Relaxed crystal structures

LiGaO2 (Pmc21), relaxed in r2SCAN+rVV10:
{"group": "Pmc2_1", "cell": {"a": 3.078, "b": 5.483, "c": 4.981}, "sites": [["Ga", "2a", 0, 0.1669, 0], ["O", "2a", 0, 0.1503, 0.3715], ["Li", "2b", 0.5, 0.3352, 0.4956], ["O", "2b", 0.5, 0.3253, 0.889]]}

Li7BiGa4O12 (Pmn21), relaxed in r2SCAN+rVV10:
{"group": "Pmn2_1", "cell": {"a": 6.225, "b": 16.665, "c": 5.012}, "sites": [["Bi", "2a", 0, 0.0545, 0.0024], ["Li", "2a", 0.5, 0.0627, -0.002], ["O", "2a", 0, 0.0545, 0.405], ["O", "2a", 0.5, 0.059, 0.3774], ["O", "4b", 0.2537, 0.1172, 0.8805], ["Li", "4b", 0.2552, 0.1195, 0.4985], ["Li", "4b", 0.253, 0.2276, 0.9959], ["O", "4b", 0.2501, 0.2308, 0.3885], ["Ga", "2a", 0, 0.2816, 0.5009], ["Ga", "2a", 0.5, 0.2821, 0.4987], ["O", "2a", 0, 0.2871, 0.8702], ["O", "2a", 0.5, 0.2876, 0.868], ["Ga", "2a", 0, 0.3912, 0.0001], ["Ga", "2a", 0.5, 0.3917, -0.001], ["O", "2a", 0, 0.3859, 0.3698], ["O", "2a", 0.5, 0.3863, 0.3686], ["Li", "4b", 0.2498, 0.4457, 0.4953], ["O", "4b", 0.2497, 0.4425, 0.8889]]}

LiGaO2 (P-3m1), relaxed in r2SCAN+rVV10:
{"group": "P-3m1", "cell": {"a": 3.245, "c": 8.787}, "sites": [["Li", "2d", "2/3", "1/3", 0.0851], ["O", "2d", "1/3", "2/3", 0.1381], ["Ga", "2d", "1/3", "2/3", 0.34], ["O", "2d", "2/3", "1/3", 0.3967]]}

MgGa2O4 (P-3m1), relaxed in r2SCAN+rVV10:
{"group": "P-3m1", "cell": {"a": 3.095, "c": 9.224}, "sites": [["Mg", "1a", 0, 0, 0], ["O", "2d", "1/3", "2/3", 0.1172], ["Ga", "2d", "1/3", "2/3", 0.3096], ["O", "2d", "2/3", "1/3", 0.3772]]}

Li3TlGa2O6 (Pmc21), relaxed in r2SCAN+rVV10:
{"group": "Pmc2_1", "cell": {"a": 3.175, "b": 17.15, "c": 5.015}, "sites": [["Tl", "2a", 0, 0.0627, 0], ["O", "2a", 0, 0.0613, 0.4457], ["O", "2b", 0.5, 0.1378, 0.8973], ["Li", "2b", 0.5, 0.1291, 0.5168], ["Li", "2b", 0.5, 0.2409, 1.0246], ["O", "2b", 0.5, 0.24, 0.4167], ["Ga", "2a", 0, 0.2884, 0.5272], ["O", "2a", 0, 0.2956, 0.8958], ["Ga", "2a", 0, 0.3966, 1.027], ["O", "2a", 0, 0.39, 0.3966], ["Li", "2b", 0.5, 0.4465, 0.5228], ["O", "2b", 0.5, 0.4446, 0.9189]]}

Li3TlGa2O6 (Cmc21), relaxed in r2SCAN+rVV10:
{"group": "Cmc2_1", "cell": {"a": 3.151, "b": 34.146, "c": 4.995}, "sites": [["Li", "4a", 0.5, 0.0267, 0.5275], ["O", "4a", 0.5, 0.0279, 0.9233], ["Ga", "4a", 0, 0.0524, 0.0315], ["O", "4a", 0, 0.0555, 0.4026], ["Ga", "4a", 0, 0.1065, 0.5323], ["O", "4a", 0, 0.1032, 0.902], ["Li", "4a", 0.5, 0.132, 0.0275], ["O", "4a", 0.5, 0.1312, 0.4217], ["Li", "4a", 0.5, 0.1857, 0.523], ["O", "4a", 0.5, 0.1841, 0.905], ["Tl", "4a", 0, 0.2238, -0.0063], ["O", "4a", 0, 0.2263, 0.4518]]}

NaLi2Ga2O3(BO3) (Cmc21), relaxed in r2SCAN+rVV10:
{"group": "Cmc2_1", "cell": {"a": 3.124, "b": 33.535, "c": 4.865}, "sites": [["Ga", "4a", 0, 0.0278, 0], ["O", "4a", 0, 0.0246, 0.3798], ["Li", "4a", 0.5, 0.0548, 0.4951], ["O", "4a", 0.5, 0.0535, 0.8943], ["Li", "4a", 0.5, 0.1096, -0.0134], ["O", "4a", 0.5, 0.11, 0.3925], ["Ga", "4a", 0, 0.1373, 0.4773], ["O", "4a", 0, 0.1413, 0.8622], ["O", "4a", 0, 0.1825, 0.2647], ["B", "4a", 0, 0.181, 0.978], ["O", "4a", 0, 0.213, 0.8215], ["Na", "4a", 0.5, 0.2248, 0.4901]]}

Li3Ga2O3(BO3) (Cmc21), relaxed in r2SCAN+rVV10:
{"group": "Cmc2_1", "cell": {"a": 3.082, "b": 32.492, "c": 4.803}, "sites": [["Ga", "4a", 0, 0.0288, 0], ["O", "4a", 0, 0.0254, 0.3843], ["Li", "4a", 0.5, 0.0577, 0.4946], ["O", "4a", 0.5, 0.0562, 0.8957], ["Li", "4a", 0.5, 0.1139, -0.0126], ["O", "4a", 0.5, 0.1148, 0.3947], ["Ga", "4a", 0, 0.144, 0.4784], ["O", "4a", 0, 0.1476, 0.8684], ["O", "4a", 0, 0.1912, 0.2709], ["B", "4a", 0, 0.1885, 0.9827], ["O", "4a", 0, 0.221, 0.8156], ["Li", "4a", 0.5, 0.2315, 0.554]]}

Li3TlGa2O6 (Pc), relaxed in r2SCAN+rVV10:
{"group": "Pn", "cell": {"a": 6.43, "b": 17.031, "c": 4.999, "beta": 90.26}, "sites": [["Li", "2a", 0.624, 0.0684, 0.5], ["Tl", "2a", 0.1444, 0.052, 0.4852], ["O", "2a", 0.1338, 0.0517, 0.9341], ["O", "2a", 0.6043, 0.0662, 0.8845], ["Li", "2a", 0.3743, 0.1243, 0.0025], ["Tl", "2a", 0.8782, 0.1315, -0.0107], ["O", "2a", 0.8758, 0.1273, 0.4334], ["O", "2a", 0.3874, 0.1327, 0.3861], ["Li", "2a", 0.875, 0.2413, 0.4977], ["Ga", "2a", 0.3758, 0.235, 0.5009], ["O", "2a", 0.3856, 0.2387, 0.8732], ["O", "2a", 0.8638, 0.2512, 0.8869], ["Li", "2a", 0.1288, 0.2934, -0.0015], ["Ga", "2a", 0.6149, 0.2935, 0.003], ["O", "2a", 0.6083, 0.2867, 0.3721], ["O", "2a", 0.1419, 0.2908, 0.3917], ["Li", "2a", 0.6195, 0.3964, 0.4962], ["Ga", "2a", 0.1252, 0.3945, 0.4995], ["O", "2a", 0.1114, 0.4018, 0.8695], ["O", "2a", 0.6269, 0.3965, 0.8913], ["Li", "2a", 0.3703, 0.4503, -0.0039], ["Ga", "2a", 0.8696, 0.4469, -0.0014], ["O", "2a", 0.8844, 0.4402, 0.3688], ["O", "2a", 0.3581, 0.4497, 0.39]]}

AgGaO2 (R-3m), relaxed in r2SCAN+rVV10:
{"group": "R-3m", "cell": {"a": 2.971, "c": 18.585}, "sites": [["Ag", "3a", 0, 0, 0], ["Ga", "3b", 0, 0, 0.5], ["O", "6c", 0, 0, 0.1127]]}

LiGaO2 (P-3m1), relaxed in r2SCAN+rVV10:
{"group": "P-3m1", "cell": {"a": 3.029, "c": 9.526}, "sites": [["Li", "2d", "2/3", "1/3", 0.0751], ["O", "2d", "1/3", "2/3", 0.1405], ["Ga", "2c", 0, 0, 0.2874], ["O", "2d", "2/3", "1/3", 0.3609]]}

LiTlO2 (P-3m1), relaxed in r2SCAN+rVV10:
{"group": "P-3m1", "cell": {"a": 3.441, "c": 9.49}, "sites": [["Li", "2d", "2/3", "1/3", 0.0734], ["O", "2d", "1/3", "2/3", 0.1311], ["Tl", "2c", 0, 0, 0.2937], ["O", "2d", "2/3", "1/3", 0.3816]]}

Li3TlGa2O6 (P-31m), relaxed in r2SCAN+rVV10:
{"group": "P-31m", "cell": {"a": 5.403, "c": 10.103}, "sites": [["Li", "6k", 0.3211, 0, 0.0713], ["O", "6k", 0.6509, 0, 0.1298], ["Tl", "2e", 0, 0, 0.3265], ["Ga", "4h", "1/3", "2/3", 0.2543], ["O", "6k", 0.3853, 0, 0.3462]]}

Li3YGa2O6 (P-31m), relaxed in r2SCAN+rVV10:
{"group": "P-31m", "cell": {"a": 5.47, "c": 10.032}, "sites": [["Li", "6k", 0.335, 0, 0.0691], ["O", "6k", 0.6661, 0, 0.1308], ["Y", "2e", 0, 0, 0.2921], ["Ga", "4h", "1/3", "2/3", 0.2701], ["O", "6k", 0.3811, 0, 0.3468]]}

LiCdGaO3 (R-3m), relaxed in r2SCAN+rVV10:
{"group": "R-3m", "cell": {"a": 3.1, "c": 45.586}, "sites": [["Li", "6c", 0, 0, 0.6821], ["O", "6c", 0, 0, 0.3622], ["Cd", "6c", 0, 0, 0.0616], ["O", "6c", 0, 0, 0.7604], ["Ga", "6c", 0, 0, 0.4566], ["O", "6c", 0, 0, 0.138]]}
